Relaxed point defects in TeIrLa2 (R-3m)

Each is one defect in a periodic cell, named by the atoms that it adds and removes. Nearby atoms may have rearranged, and its site needn't be the most stable one. Unless it was free, the lattice is the bulk crystal's, which may come from another functional.

One La vacancy (Ir12La23Te12), relaxed in r2SCAN+rVV10:
47
Lattice="-8.5513 2.4686 -7.5485 -2.1378 -8.64 -7.5485 8.5513 4.9371 30.1941" pbc="T T T"
La -6.469 -6.162 -9.76
La -8.571 -2.522 -9.76
Te -4.284 -4.958 -7.548
Te -6.436 -1.231 -7.548
La -6.449 -3.723 -5.381
Ir -4.298 -2.481 -3.761
Ir -2.138 -6.31 -3.726
Ir -6.534 1.304 -3.726
La -4.246 -4.989 -2.195
La -6.444 -1.183 -2.195
La -2.132 -1.231 -2.218
Te -6.379 -3.683 -0.016
Te -2.123 -3.689 -0.002
Te -4.257 0.006 -0.002
La -4.191 -2.42 2.247
La 0 -2.423 2.232
La -2.099 1.211 2.232
Ir -0.007 -4.941 3.775
Ir -2.019 -1.165 3.836
Ir -4.283 2.465 3.775
La -2.121 -3.654 5.367
La -4.224 -0.01 5.367
Te -0.005 -2.422 7.51
Te -2.1 1.207 7.51
Te 2.101 1.213 7.5
La -2.147 -1.24 9.705
La 2.118 -1.218 9.697
La 0.004 2.443 9.697
Ir 2.147 -3.693 11.325
Ir 0.002 0.001 11.311
Ir -2.124 3.706 11.325
La 0.012 -2.472 12.885
La -2.135 1.247 12.885
La 2.149 1.241 12.91
Te -2.131 -1.23 15.094
Te 2.136 -1.236 15.104
Te -0.002 2.468 15.104
La -0.027 -0.015 17.321
La 4.321 0 17.258
La 2.161 3.742 17.258
Ir 4.273 -2.459 18.869
Ir 2.15 1.241 18.856
Ir 0.006 4.93 18.869
La 4.261 2.46 20.449
Te 6.382 3.684 22.66
La 6.393 1.146 24.893
La 4.189 4.964 24.893
